Relaxed structures from a DFT study of Ni on Al's site in ScAl7N8 (Cm)

They can include metastable forms and reference structures, such as a clean host or a free molecule. Learned potentials proposed many of the starting structures, and made any amorphous part.

A periodic cell (Al27N32NiSc4, charge +3), relaxed in r2SCAN:
64
Lattice="-5.0116 6.3218 5.4805 5.0116 6.3218 -5.4805 -5.0257 6.3218 -5.484" pbc="T T T"
Al -0.005 11.045 -8.097
N -0.65 9.463 -7.389
Al -2.513 9.407 -7.277
Al -2.437 12.649 -7.276
N -0.552 12.643 -7.278
Al -2.53 15.801 -7.319
N 2.037 9.438 -5.482
N -3.089 9.472 -5.454
N -2.993 12.646 -5.477
N -3.063 15.77 -5.482
Sc -0.044 9.432 -5.448
Al -5.017 9.476 -5.423
Sc -5.075 12.646 -5.423
Al -2.492 11.072 -4.554
Al -2.467 14.207 -4.553
Al -2.577 7.924 -4.468
N -5.619 7.981 -4.465
Al 2.56 7.976 -4.468
N -5.65 10.941 -4.484
N -0.611 11.16 -4.516
N -5.659 14.328 -4.486
N -5.378 17.299 -4.498
N -0.729 7.807 -4.414
Al -0.012 11.046 -2.757
N -3.099 4.714 -2.682
N 2.005 4.707 -2.709
Al 0.019 7.847 -2.719
Al -5.011 7.908 -2.672
N -3.127 7.898 -2.68
N 1.925 7.87 -2.709
Al -5.012 11.016 -2.742
N -3.109 11.03 -2.728
N -3.098 14.225 -2.731
Al -5.009 14.253 -2.742
Al 0.188 4.742 -2.408
N -5.678 12.629 -1.98
Al -2.503 12.623 -1.969
N -0.648 12.652 -1.977
N -0.624 6.272 -1.937
N -5.64 9.482 -1.857
Al -7.556 12.61 -1.935
Al -2.471 3.14 -1.818
N -0.547 3.15 -1.835
Al -2.525 6.312 -1.825
Al -2.474 9.465 -1.817
N -0.56 9.451 -1.842
Ni -5.664 12.657 -0.076
N -3.043 6.303 0.019
Al -4.992 6.352 0.036
Al -0.003 9.401 -0.034
N -2.951 9.487 0.023
Sc -5.023 9.707 0.046
N -7.898 12.616 -0.01
N -2.901 12.542 0.066
N -4.145 12.048 0.251
Al -2.508 4.707 0.934
N -5.585 7.927 0.929
Al -2.514 7.888 0.938
Al -2.282 10.906 1.026
Al -8.137 11.019 0.959
N -3.129 4.707 2.74
Al -5.001 7.9 2.698
N -3.121 7.883 2.748
Sc -5.029 6.393 5.415

A periodic cell (Al27N32NiSc4, charge +3, atomic moments summing to 1.6 μB), relaxed in r2SCAN:
64
Lattice="-5.0116 6.3218 5.4805 5.0116 6.3218 -5.4805 -5.0257 6.3218 -5.484" pbc="T T T"
Al 0 11.039 -8.091
N -0.64 9.452 -7.378
Al -2.507 9.411 -7.282
N -0.547 12.639 -7.281
Al -2.429 12.658 -7.267
Al -2.521 15.801 -7.32
N 2.033 9.441 -5.483
N -3.086 9.473 -5.458
N -2.989 12.647 -5.471
N -3.063 15.779 -5.484
Sc -0.04 9.429 -5.434
Al -5.022 9.474 -5.425
Sc -5.069 12.64 -5.418
Al -2.457 14.213 -4.557
Al -2.587 7.941 -4.464
N -5.622 7.975 -4.468
Al 2.544 7.961 -4.477
N -5.65 10.937 -4.489
Al -2.49 11.076 -4.55
N -0.608 11.16 -4.521
N -5.651 14.326 -4.484
N -5.383 17.304 -4.493
N -0.721 7.787 -4.392
Al -5.002 11.013 -2.752
Al -0.015 11.049 -2.76
N -3.093 4.712 -2.682
N 2.018 4.716 -2.703
Al -5.017 7.909 -2.671
N -3.126 7.894 -2.68
Al 0.039 7.855 -2.698
N 1.934 7.872 -2.704
N -3.101 11.027 -2.729
Al -5.005 14.241 -2.741
N -3.096 14.226 -2.737
Al 0.198 4.745 -2.408
Al -7.561 12.613 -1.962
N -5.676 12.611 -1.975
N -0.654 12.651 -1.976
N -0.616 6.275 -1.936
N -5.631 9.489 -1.857
Al -2.519 12.625 -1.946
Al -2.468 3.135 -1.818
N -0.542 3.153 -1.836
Al -2.518 6.309 -1.824
Al -2.465 9.464 -1.823
N -0.554 9.454 -1.837
Ni -5.779 12.694 -0.073
N -3.036 6.304 0.02
Al -4.986 6.355 0.032
Al -0.003 9.405 -0.027
N -2.928 9.479 0.016
Sc -4.991 9.705 0.038
N -7.893 12.625 -0.019
N -2.938 12.554 0.067
N -4.184 11.99 0.226
Al -2.507 4.703 0.935
N -5.576 7.928 0.927
Al -2.506 7.889 0.939
Al -2.299 10.924 1.014
Al -8.149 11.02 0.963
N -3.133 4.704 2.739
Al -5.006 7.898 2.697
N -3.123 7.89 2.745
Sc -5.029 6.393 5.41

A periodic cell (Al27N32NiSc4, charge -3), relaxed in r2SCAN:
64
Lattice="-5.0116 6.3218 5.4805 5.0116 6.3218 -5.4805 -5.0257 6.3218 -5.484" pbc="T T T"
Al -0.007 11.03 -8.197
N -0.656 9.459 -7.426
Al -2.527 9.464 -7.328
Al -2.456 12.642 -7.315
N -0.552 12.645 -7.312
Sc -0.003 9.307 -5.486
Al -5 9.469 -5.474
N -3.065 9.47 -5.486
N 2.086 9.481 -5.491
N -2.936 12.644 -5.482
Al -5.016 15.819 -5.476
N -3.082 15.811 -5.491
Sc -5.016 12.643 -5.436
Ni 0.452 6.235 -5.123
Al -2.529 7.838 -4.553
Al -2.449 11.043 -4.572
N -0.571 11.108 -4.568
Al -2.45 14.247 -4.574
Al 2.546 7.908 -4.549
N -5.583 8.031 -4.458
N -5.612 10.941 -4.534
N -5.614 14.342 -4.536
N -5.602 17.262 -4.464
N -0.717 7.823 -4.405
Al 0.02 4.799 -2.755
Al 0.02 7.842 -2.754
N -3.08 11.033 -2.77
Al -5.014 11.068 -2.751
Al 0.027 11.061 -2.797
Al -5.015 14.22 -2.758
N -3.083 14.255 -2.77
N -3.129 4.732 -2.692
N 1.945 4.742 -2.699
Al -5.005 7.936 -2.711
N -3.114 7.905 -2.7
N 1.944 7.896 -2.71
N -5.637 12.645 -2.083
N -0.612 12.643 -2.08
N -0.636 6.321 -1.865
N -5.665 9.503 -1.942
Al -2.505 12.646 -1.907
N -0.53 3.148 -1.83
Al -2.443 3.163 -1.835
Al -2.518 6.318 -1.831
Al -7.538 9.496 -1.846
Al -2.436 9.477 -1.842
N -0.526 9.494 -1.838
Al -7.464 12.642 -1.839
N -2.593 12.663 -0.058
Al -4.996 6.326 0.011
N -3.045 6.319 0.022
N -2.907 9.471 -0.02
Sc -4.995 9.68 -0.005
N -8.116 12.644 -0.046
Sc -0.227 12.646 -0.045
Al -2.464 4.717 0.931
N -5.582 7.866 0.912
Al -2.464 7.921 0.93
Al -7.575 11.117 0.931
Al -2.502 11.07 0.919
N -5.774 11.123 1.095
N -3.096 4.733 2.726
Al -4.986 7.906 2.683
N -3.097 7.906 2.726

A periodic cell (Al27N32NiSc4, charge -2, atomic moments summing to 1 μB), relaxed in r2SCAN:
64
Lattice="-5.0116 6.3218 5.4805 5.0116 6.3218 -5.4805 -5.0257 6.3218 -5.484" pbc="T T T"
Al 0.016 11.038 -8.19
N -0.657 9.476 -7.428
Al -2.528 9.476 -7.326
Al -2.454 12.642 -7.306
N -0.544 12.642 -7.302
Al -2.527 15.808 -7.325
N 2.255 6.32 -5.477
Sc -0.011 9.357 -5.481
Al -4.99 9.468 -5.453
N -3.052 9.479 -5.474
N 2.077 9.469 -5.475
N -2.941 12.642 -5.475
Al -4.99 15.815 -5.452
N -3.052 15.805 -5.474
Sc -5.018 12.642 -5.434
Al -2.495 7.865 -4.525
Al 2.566 7.905 -4.537
N -5.579 8.006 -4.465
N -5.613 10.944 -4.514
Al -2.451 11.056 -4.548
N -0.573 11.125 -4.534
Al -2.451 14.229 -4.548
N -5.614 14.339 -4.514
N -5.579 17.278 -4.465
N -0.674 7.86 -4.382
Al 0.025 11.067 -2.767
N -3.101 4.729 -2.688
Al 0.013 4.764 -2.714
N 1.933 4.757 -2.718
Al -4.996 7.924 -2.71
N -3.1 7.911 -2.688
Al 0.013 7.876 -2.714
N 1.933 7.884 -2.718
Al -5.001 11.05 -2.738
N -3.076 11.039 -2.743
Al -5.002 14.235 -2.738
N -3.077 14.245 -2.743
N -5.603 12.642 -2.024
N -0.615 12.642 -2.015
N -0.624 6.32 -1.874
N -5.667 9.486 -1.948
Al -2.508 12.642 -1.85
N -0.524 3.141 -1.803
Al -2.437 3.154 -1.818
Al -2.508 6.32 -1.821
Al -2.437 9.487 -1.818
N -0.524 9.499 -1.803
Al -7.465 12.642 -1.834
Ni -4.872 12.642 -0.089
Al -4.988 6.32 0.024
N -3.034 6.32 0.029
N -2.934 9.494 0.005
Sc -5.023 9.604 -0.001
N -8.039 12.642 -0.016
Sc -0.113 12.642 -0.027
Al -2.468 4.713 0.942
N -5.585 7.837 0.947
Al -2.468 7.927 0.942
Al -2.445 11.058 0.943
Al -7.507 11.097 0.955
N -5.686 11.102 1.098
N -3.091 4.74 2.744
Al -4.987 7.895 2.714
N -3.091 7.9 2.744

A periodic cell (Al27N32NiSc4, atomic moments summing to 2.6 μB), relaxed in r2SCAN:
64
Lattice="-5.0116 6.3218 5.4805 5.0116 6.3218 -5.4805 -5.0257 6.3218 -5.484" pbc="T T T"
Al 0.019 11.044 -8.211
N -0.638 9.482 -7.419
Al -2.52 9.478 -7.325
Al -2.444 12.642 -7.307
N -0.53 12.642 -7.307
Ni 0.037 6.32 -5.46
N 2.051 6.32 -5.467
Al -4.991 9.483 -5.458
N -3.037 9.479 -5.467
Sc -0.013 9.459 -5.484
N 2.062 9.479 -5.483
Sc -5.027 12.642 -5.474
N -2.953 12.642 -5.482
Al -4.991 15.802 -5.458
N -3.037 15.805 -5.467
N -0.612 7.802 -4.47
Al -2.498 7.872 -4.542
Al 2.551 7.92 -4.532
N -5.602 8.001 -4.491
N -5.609 10.966 -4.496
Al -2.465 11.073 -4.541
N -0.582 11.145 -4.503
Al -2.465 14.211 -4.541
N -5.609 14.318 -4.496
N -5.602 17.283 -4.491
N -3.084 4.728 -2.723
Al 0.036 4.767 -2.718
N 1.939 4.753 -2.721
Al -4.993 7.918 -2.73
N -3.085 7.912 -2.723
Al 0.036 7.873 -2.719
N 1.939 7.888 -2.721
Al -4.988 11.034 -2.737
N -3.082 11.044 -2.731
Al 0.027 11.077 -2.741
Al -4.988 14.25 -2.737
N -3.082 14.24 -2.731
N -0.633 12.642 -1.957
N -0.628 6.32 -1.922
N -5.649 9.481 -1.938
N -5.555 12.642 -1.877
Al -2.52 12.642 -1.854
Al -2.441 3.16 -1.828
N -0.523 3.16 -1.824
Al -2.513 6.32 -1.839
Al -7.532 9.484 -1.845
Al -2.441 9.48 -1.828
N -0.523 9.481 -1.824
Al -7.468 12.642 -1.823
Al -4.983 6.32 0.024
N -3.03 6.32 0.017
Sc -5.025 9.502 -0.003
N -2.95 9.483 -0.003
N -8.008 12.642 -0.011
Sc -0.042 12.642 -0.008
Al -2.468 4.724 0.944
Al -2.468 7.916 0.944
Al -2.46 11.041 0.948
Al -7.51 11.09 0.938
N -5.594 7.816 0.978
N -5.623 11.16 1.011
Al -4.985 7.885 2.74
N -3.077 4.753 2.755
N -3.077 7.887 2.755

A periodic cell (Al27N32NiSc4, charge +2, atomic moments summing to 0.9 μB), relaxed in r2SCAN:
64
Lattice="-5.0116 6.3218 5.4805 5.0116 6.3218 -5.4805 -5.0257 6.3218 -5.484" pbc="T T T"
Al 0.011 11.06 -8.214
N -0.625 9.492 -7.417
Al -2.512 9.473 -7.325
Al -2.43 12.642 -7.294
N -0.523 12.642 -7.304
Al -4.994 9.472 -5.463
N -3.014 9.46 -5.46
Sc -0.027 9.462 -5.486
N 2.037 9.483 -5.486
Sc -5.041 12.642 -5.454
N -2.961 12.642 -5.48
Al -4.993 15.813 -5.463
N -3.013 15.824 -5.46
N -0.574 7.708 -4.451
Al -2.517 7.865 -4.528
Al 2.529 7.947 -4.521
N -5.626 7.97 -4.512
N -5.615 10.949 -4.496
Al -2.463 11.076 -4.546
N -0.576 11.142 -4.505
Al -2.463 14.208 -4.546
N -5.615 14.335 -4.496
N -5.626 17.314 -4.511
Al -4.961 10.997 -2.761
Al -4.961 14.288 -2.761
N -3.082 4.734 -2.732
Al 0.069 4.779 -2.662
N 1.951 4.753 -2.712
Al -5 7.902 -2.734
N -3.082 7.906 -2.732
Al 0.069 7.861 -2.662
N 1.951 7.888 -2.712
N -3.074 11.035 -2.739
Al 0.021 11.077 -2.74
N -3.074 14.249 -2.739
N -0.628 6.32 -1.911
N -5.636 9.471 -1.937
N -5.509 12.642 -1.869
Al -2.546 12.642 -1.892
N -0.659 12.642 -1.933
Al -2.448 3.167 -1.829
N -0.523 3.169 -1.837
Al -2.519 6.32 -1.831
Al -7.523 9.49 -1.844
Al -2.447 9.474 -1.829
N -0.523 9.471 -1.837
Al -7.473 12.642 -1.847
Al -4.971 6.32 0.021
N -3.024 6.32 0.016
Sc -5.039 9.501 -0.006
N -2.974 9.48 -0.006
Sc -10.004 12.642 -0.027
N -7.934 12.642 -0.022
Ni -5.058 12.642 -0.01
N -3.101 12.642 -0.003
Al -2.478 4.727 0.939
Al -2.478 7.913 0.939
N -5.588 7.82 0.976
Al -2.483 11.016 0.96
Al -7.529 11.097 0.952
N -5.586 11.254 1.03
Al -4.991 7.885 2.741
N -3.071 4.758 2.76
N -3.071 7.883 2.759

A periodic cell (Al27N32NiSc4, charge +2, atomic moments summing to 2.6 μB), relaxed in r2SCAN:
64
Lattice="-5.0116 6.3218 5.4805 5.0116 6.3218 -5.4805 -5.0257 6.3218 -5.484" pbc="T T T"
Al 0.01 11.056 -8.212
N -0.633 9.489 -7.422
Al -2.519 9.475 -7.322
Al -2.436 12.642 -7.3
N -0.525 12.642 -7.304
N -2.917 6.32 -5.479
Ni 0.022 6.32 -5.48
N 1.954 6.32 -5.477
Al -4.996 9.474 -5.459
N -3.025 9.47 -5.465
Sc -0.027 9.47 -5.489
N 2.041 9.485 -5.483
N -2.969 12.642 -5.485
Al -4.996 15.81 -5.458
N -3.024 15.815 -5.465
Al -2.508 7.887 -4.53
N -5.622 7.975 -4.504
Al 2.535 7.954 -4.521
N -5.614 10.962 -4.501
Al -2.469 11.077 -4.549
N -0.579 11.148 -4.497
Al -2.468 14.207 -4.549
N -5.613 14.322 -4.501
N -5.622 17.31 -4.504
N -0.582 7.766 -4.449
Al -4.971 11.005 -2.759
Al -4.971 14.279 -2.759
N -3.085 4.726 -2.731
Al 0.059 4.745 -2.684
N 1.945 4.752 -2.716
Al -5.001 7.906 -2.732
N -3.085 7.915 -2.731
Al 0.059 7.895 -2.684
N 1.945 7.888 -2.715
N -3.076 11.038 -2.737
Al 0.021 11.077 -2.734
N -3.075 14.246 -2.738
N -0.645 6.32 -1.966
N -5.644 9.473 -1.942
N -5.501 12.642 -1.863
Al -2.534 12.642 -1.899
N -0.65 12.642 -1.927
Al -2.447 3.162 -1.825
N -0.524 3.158 -1.821
Al -2.542 6.32 -1.845
Al -7.53 9.488 -1.842
Al -2.446 9.479 -1.825
N -0.523 9.483 -1.821
Al -7.466 12.642 -1.828
Al -4.979 6.32 0.022
N -3.02 6.32 0.012
Sc -0.018 6.32 0.001
Sc -5.039 9.492 -0.009
N -2.971 9.477 -0.003
Sc -10.003 12.642 -0.014
Al -2.478 4.728 0.941
Al -2.477 7.912 0.941
N -5.59 7.815 0.983
Al -2.477 11.008 0.96
Al -7.519 11.076 0.951
N -5.594 11.195 1.031
Al -4.99 7.885 2.747
N -3.067 4.762 2.765
N -3.067 7.878 2.765

A periodic cell (Al27N32NiSc4, charge +5), relaxed in r2SCAN:
64
Lattice="-5.0116 6.3218 5.4805 5.0116 6.3218 -5.4805 -5.0257 6.3218 -5.484" pbc="T T T"
Al 0.019 11.047 -8.067
N -0.646 9.462 -7.363
Al -2.515 9.396 -7.279
N -0.556 12.637 -7.274
Al -2.437 12.654 -7.27
Ni -0.723 6.402 -5.549
N 2.015 9.446 -5.48
N -3.083 9.456 -5.466
N -3.019 12.634 -5.482
N -3.05 15.781 -5.481
Sc -0.066 9.415 -5.419
Al -5.007 9.474 -5.423
N 2.041 6.261 -5.29
Al -2.501 11.053 -4.588
Al -2.476 14.21 -4.59
Al -2.626 7.928 -4.462
N -5.58 7.971 -4.461
N -5.661 10.934 -4.49
N -0.618 11.141 -4.52
N -5.678 14.349 -4.481
N -5.359 17.302 -4.488
N -0.761 7.726 -4.359
Al 2.631 8.105 -4.399
Al -5.013 10.992 -2.753
N -3.113 11.015 -2.754
Al -0.003 11.031 -2.763
N -3.109 14.241 -2.758
N -3.088 4.706 -2.672
N 1.982 4.707 -2.726
Al -5.003 7.897 -2.655
N -3.118 7.892 -2.668
Al 0.056 7.869 -2.665
N 1.942 7.883 -2.7
Al -5.018 14.261 -2.741
Al 0.174 4.727 -2.372
Al -2.447 12.625 -2.204
Al -7.567 12.603 -1.965
N -5.685 12.615 -1.996
N -0.645 12.642 -1.98
N -0.617 6.285 -1.948
Al -2.467 3.135 -1.813
N -0.548 3.137 -1.819
Al -2.521 6.303 -1.825
Al -7.533 9.495 -1.824
N -5.636 9.476 -1.848
Al -2.472 9.468 -1.817
N -0.561 9.456 -1.832
Al -4.991 6.333 0.033
N -3.041 6.306 0.015
Al 0.023 9.399 -0.041
N -2.975 9.506 0.024
N -7.854 12.605 -0.022
Sc -0.08 6.332 0.064
Sc -5.062 9.646 0.057
N -4.108 12.222 0.107
Al -2.52 4.721 0.929
N -5.596 7.895 0.931
Al -2.536 7.885 0.936
Al -8.128 11.014 0.976
Al -2.219 10.79 1.094
N -3.131 4.698 2.733
Al -4.999 7.903 2.697
N -3.126 7.883 2.747
Sc -5 6.391 5.402

A periodic cell (Al27N32NiSc4, charge +4, atomic moments summing to 0.9 μB), relaxed in r2SCAN:
64
Lattice="-5.0116 6.3218 5.4805 5.0116 6.3218 -5.4805 -5.0257 6.3218 -5.484" pbc="T T T"
Al 0.002 11.049 -8.083
N -0.65 9.464 -7.38
Al -2.516 9.402 -7.286
N -0.551 12.642 -7.275
Al -2.434 12.652 -7.273
Al -2.522 15.807 -7.315
Ni -0.692 6.402 -5.539
N 2.022 9.449 -5.486
N -3.093 9.466 -5.464
N -3.003 12.637 -5.48
N -3.059 15.776 -5.481
N 2.072 6.225 -5.377
Sc -0.052 9.437 -5.44
Al -5.022 9.473 -5.421
Sc -5.085 12.649 -5.417
Al -2.495 11.065 -4.563
Al -2.469 14.205 -4.57
Al -2.606 7.936 -4.473
N -5.608 7.972 -4.462
N -5.652 10.938 -4.486
N -0.613 11.153 -4.518
N -5.661 14.337 -4.486
N -5.367 17.304 -4.496
N -0.738 7.787 -4.384
Al 2.582 8.036 -4.45
Al -0.009 11.038 -2.761
N -3.098 4.707 -2.68
N 1.993 4.708 -2.722
Al -5.009 7.905 -2.662
N -3.118 7.894 -2.683
Al 0.046 7.854 -2.683
N 1.936 7.874 -2.712
Al -5.011 11.006 -2.747
N -3.11 11.025 -2.735
N -3.106 14.232 -2.746
Al -5.014 14.258 -2.746
Al 0.187 4.727 -2.372
Al -2.492 12.629 -2.055
N -5.671 12.627 -1.979
N -0.656 12.642 -1.976
N -0.616 6.271 -1.944
Al -7.555 12.607 -1.95
Al -2.469 3.135 -1.82
N -0.546 3.142 -1.826
Al -2.519 6.305 -1.829
N -0.554 9.449 -1.839
N -5.634 9.483 -1.845
Al -2.467 9.465 -1.821
Al -4.988 6.344 0.036
N -3.038 6.305 0.015
Al 0.005 9.399 -0.038
N -2.956 9.488 0.019
N -7.875 12.607 -0.011
Sc -5.029 9.671 0.062
N -4.139 12.101 0.195
Al -2.511 4.714 0.934
N -5.589 7.91 0.931
Al -2.516 7.886 0.937
Al -2.261 10.867 1.04
Al -8.145 11.009 0.969
N -3.129 4.706 2.739
Al -5.006 7.896 2.699
N -3.126 7.878 2.748
Sc -5.017 6.397 5.402

A periodic cell (Al27N32NiSc4, charge +4, atomic moments summing to 2.4 μB), relaxed in r2SCAN:
64
Lattice="-5.0116 6.3218 5.4805 5.0116 6.3218 -5.4805 -5.0257 6.3218 -5.484" pbc="T T T"
Al -0.003 11.046 -8.079
N -0.646 9.457 -7.375
Al -2.512 9.407 -7.285
N -0.552 12.64 -7.271
Al -2.434 12.656 -7.267
Al -2.525 15.805 -7.312
N 2.029 9.438 -5.478
N -3.087 9.468 -5.461
N -3.005 12.637 -5.476
N -3.063 15.777 -5.476
Sc -0.047 9.415 -5.433
Al -5.019 9.475 -5.418
Al -2.488 11.069 -4.56
Al -2.471 14.2 -4.562
Al -2.603 7.947 -4.454
N -5.596 7.976 -4.458
N -5.646 10.941 -4.485
N -0.606 11.143 -4.524
N -5.664 14.339 -4.484
N -5.373 17.307 -4.496
N -0.737 7.749 -4.387
Al 2.59 8.013 -4.44
Al -0.01 11.039 -2.764
N -3.103 4.703 -2.676
N 1.996 4.715 -2.718
Al 0.047 7.845 -2.688
Al -5.009 7.903 -2.658
N -3.122 7.896 -2.67
N 1.937 7.876 -2.702
Al -4.994 10.997 -2.75
N -3.1 11.027 -2.738
N -3.106 14.224 -2.741
Al -5.01 14.255 -2.745
Al 0.188 4.727 -2.378
Al -7.574 12.612 -1.975
N -5.683 12.606 -1.966
Al -2.485 12.623 -2.009
N -0.636 12.645 -1.984
N -0.62 6.265 -1.945
Al -2.468 3.129 -1.815
N -0.543 3.142 -1.827
Al -2.523 6.302 -1.826
N -0.557 9.443 -1.843
N -5.636 9.482 -1.845
Al -2.47 9.471 -1.818
Ni -5.804 12.677 -0.086
Al -4.986 6.34 0.037
N -3.036 6.308 0.019
Al 0.001 9.402 -0.039
N -2.961 9.509 0.025
N -7.865 12.616 -0.012
N -2.9 12.593 0.03
Sc -0.061 6.33 0.064
Sc -5.046 9.678 0.061
N -4.115 12.142 0.174
Al -2.506 4.709 0.931
N -5.588 7.912 0.923
Al -2.521 7.899 0.935
Al -2.27 10.896 1.041
Al -8.149 11.009 0.975
N -3.129 4.701 2.735
Al -5.007 7.897 2.692
N -3.127 7.888 2.744
Sc -5.014 6.404 5.4

A periodic cell (Al27N32NiSc4, charge -1, atomic moments summing to 1.8 μB), relaxed in r2SCAN:
64
Lattice="-5.0116 6.3218 5.4805 5.0116 6.3218 -5.4805 -5.0257 6.3218 -5.484" pbc="T T T"
Al 0.023 11.023 -8.203
N -0.64 9.453 -7.429
Al -2.519 9.482 -7.332
Al -2.438 12.629 -7.294
N -0.555 12.5 -7.209
Sc -5.026 6.348 -5.457
N -2.944 6.329 -5.484
Al 0.028 6.32 -5.468
N 1.977 6.324 -5.465
Al -4.985 9.501 -5.468
N -3.028 9.494 -5.474
Sc -0.031 9.499 -5.488
N 2.038 9.504 -5.489
N -2.972 12.647 -5.468
N -3.047 15.807 -5.46
Al -4.995 15.816 -5.449
N -5.637 8.036 -4.585
N -0.57 7.812 -4.508
Al -2.463 7.896 -4.53
Al 2.545 7.935 -4.539
N -5.605 10.992 -4.511
Al -2.473 11.084 -4.529
N -0.598 11.149 -4.452
Al -2.471 14.212 -4.538
N -5.608 14.323 -4.497
N -5.613 17.296 -4.483
Al 0.027 4.758 -2.753
N -3.077 4.727 -2.733
N 1.932 4.75 -2.73
Ni -5.021 7.868 -2.708
N -2.983 7.924 -2.729
Al 0.021 7.883 -2.738
N 1.938 7.884 -2.718
Al -4.991 11.05 -2.747
N -3.08 11.057 -2.72
Al 0.027 11.086 -2.71
Al -4.985 14.235 -2.741
N -3.076 14.24 -2.723
N -0.625 6.312 -1.951
Al -2.52 6.335 -1.852
N -5.692 9.571 -1.929
N -0.624 12.651 -1.921
Al -2.44 3.17 -1.826
N -0.525 3.173 -1.84
Al -7.537 9.493 -1.848
Al -2.434 9.476 -1.834
N -0.508 9.487 -1.811
Al -7.458 12.647 -1.828
Al -2.506 12.647 -1.834
N -5.543 12.656 -1.836
Al -4.986 6.3 0.046
N -3.028 6.325 0.019
Sc -0.011 6.334 -0.017
Sc -5.024 9.463 -0.048
N -2.942 9.487 -0.007
Al -2.463 4.734 0.944
Al -2.464 7.921 0.938
Al -7.473 11.079 0.936
Al -2.468 11.05 0.941
N -5.605 7.799 0.992
N -5.59 11.147 0.967
Al -4.989 7.889 2.748
N -3.085 4.77 2.753
N -3.08 7.89 2.751

A periodic cell (Al27N32NiSc4, charge +1, atomic moments summing to 1.7 μB), relaxed in r2SCAN:
64
Lattice="-5.0116 6.3218 5.4805 5.0116 6.3218 -5.4805 -5.0257 6.3218 -5.484" pbc="T T T"
Sc -0.035 12.661 -10.927
Al 0.036 11.016 -8.232
N -0.638 9.478 -7.42
Al -2.576 15.794 -7.353
Al -2.522 9.48 -7.327
Al -2.465 12.638 -7.318
N -0.53 12.609 -7.305
N -2.975 6.324 -5.476
Al 0.032 6.312 -5.453
N 1.992 6.327 -5.459
Al -4.974 9.533 -5.455
N -3.037 9.487 -5.46
Sc -0.021 9.489 -5.482
N 2.056 9.488 -5.478
N -2.942 12.648 -5.488
Al -4.983 15.807 -5.465
N -3.012 15.803 -5.482
Al -2.471 7.891 -4.554
N -0.594 7.803 -4.498
Al 2.484 7.925 -4.521
N -5.606 11.003 -4.509
Al -2.459 11.086 -4.538
N -0.582 11.163 -4.485
Al -2.462 14.21 -4.534
N -5.6 14.324 -4.498
N -5.604 17.288 -4.504
N -5.654 8.057 -4.44
Al -4.959 11.089 -2.777
N -3.077 4.716 -2.73
Al 0.023 4.748 -2.739
N 1.933 4.751 -2.723
Ni -4.993 7.917 -2.727
N -3.051 7.922 -2.701
Al 0.004 7.878 -2.734
N 1.909 7.876 -2.719
N -3.069 11.059 -2.724
Al 0.03 11.089 -2.723
Al -4.988 14.239 -2.736
N -3.079 14.235 -2.725
N -0.645 6.311 -1.951
N -5.655 9.482 -2.037
N -0.613 12.649 -1.909
Al -2.44 3.154 -1.821
N -0.523 3.151 -1.806
Al -2.523 6.299 -1.827
Al -2.43 9.506 -1.809
N -0.521 9.483 -1.825
Al -7.467 12.643 -1.823
N -5.543 12.631 -1.819
Al -2.5 12.651 -1.838
Al -4.967 6.324 0.046
N -3.033 6.325 0.019
Sc 0.003 6.344 -0.024
Sc -5.031 9.465 -0.033
N -2.964 9.487 0.001
Al -2.465 4.738 0.942
Al -2.46 7.92 0.945
Al -2.471 11.042 0.948
Al -7.477 11.078 0.939
N -5.588 7.819 0.995
N -5.59 11.133 0.972
N -3.072 4.756 2.754
Al -4.97 7.884 2.758
N -3.066 7.886 2.757

A periodic cell (Al27N32NiSc4, charge +1, atomic moments summing to 3.4 μB), relaxed in r2SCAN:
64
Lattice="-5.0116 6.3218 5.4805 5.0116 6.3218 -5.4805 -5.0257 6.3218 -5.484" pbc="T T T"
Sc -0.03 12.657 -10.941
Al 0.031 11.024 -8.232
N -0.635 9.483 -7.424
Al -2.516 9.485 -7.333
Al -2.465 12.644 -7.309
N -0.528 12.613 -7.283
Al -2.574 15.806 -7.329
N -2.971 6.321 -5.484
Al 0.033 6.319 -5.457
N 1.991 6.325 -5.462
Al -4.963 9.514 -5.484
N -3.029 9.486 -5.468
Sc -0.021 9.488 -5.486
N 2.056 9.482 -5.482
N -2.958 12.644 -5.484
Al -4.987 15.803 -5.456
N -3.029 15.804 -5.47
Al -2.459 7.883 -4.565
N -0.584 7.805 -4.496
Al 2.5 7.92 -4.528
N -5.63 8.052 -4.484
N -5.614 10.956 -4.485
Al -2.462 11.081 -4.536
N -0.586 11.16 -4.483
Al -2.475 14.21 -4.533
N -5.605 14.315 -4.498
N -5.608 17.292 -4.504
N -3.079 4.724 -2.732
Al 0.028 4.756 -2.747
N 1.939 4.759 -2.725
Ni -4.98 7.918 -2.727
N -3.045 7.921 -2.731
Al 0.016 7.882 -2.734
N 1.926 7.886 -2.719
Al -4.965 11.086 -2.745
N -3.073 11.055 -2.722
Al 0.024 11.087 -2.722
Al -4.986 14.243 -2.736
N -3.079 14.237 -2.724
N -5.677 9.507 -1.993
N -0.635 6.317 -1.942
N -0.617 12.651 -1.917
Al -2.44 3.158 -1.825
N -0.521 3.165 -1.824
Al -2.513 6.297 -1.832
Al -2.429 9.503 -1.809
N -0.52 9.481 -1.82
Al -7.465 12.646 -1.828
N -5.544 12.646 -1.822
Al -2.502 12.652 -1.837
N -3.026 6.321 0.018
Sc -0.01 6.322 -0.004
Sc -5.036 9.466 -0.026
N -2.965 9.483 -0.002
Al -4.973 6.323 0.055
Al -2.479 4.721 0.949
Al -2.464 7.921 0.946
Al -2.47 11.046 0.943
Al -7.479 11.078 0.937
N -5.6 7.815 0.992
N -5.592 11.141 0.969
N -3.08 4.759 2.757
Al -4.975 7.888 2.751
N -3.07 7.891 2.756
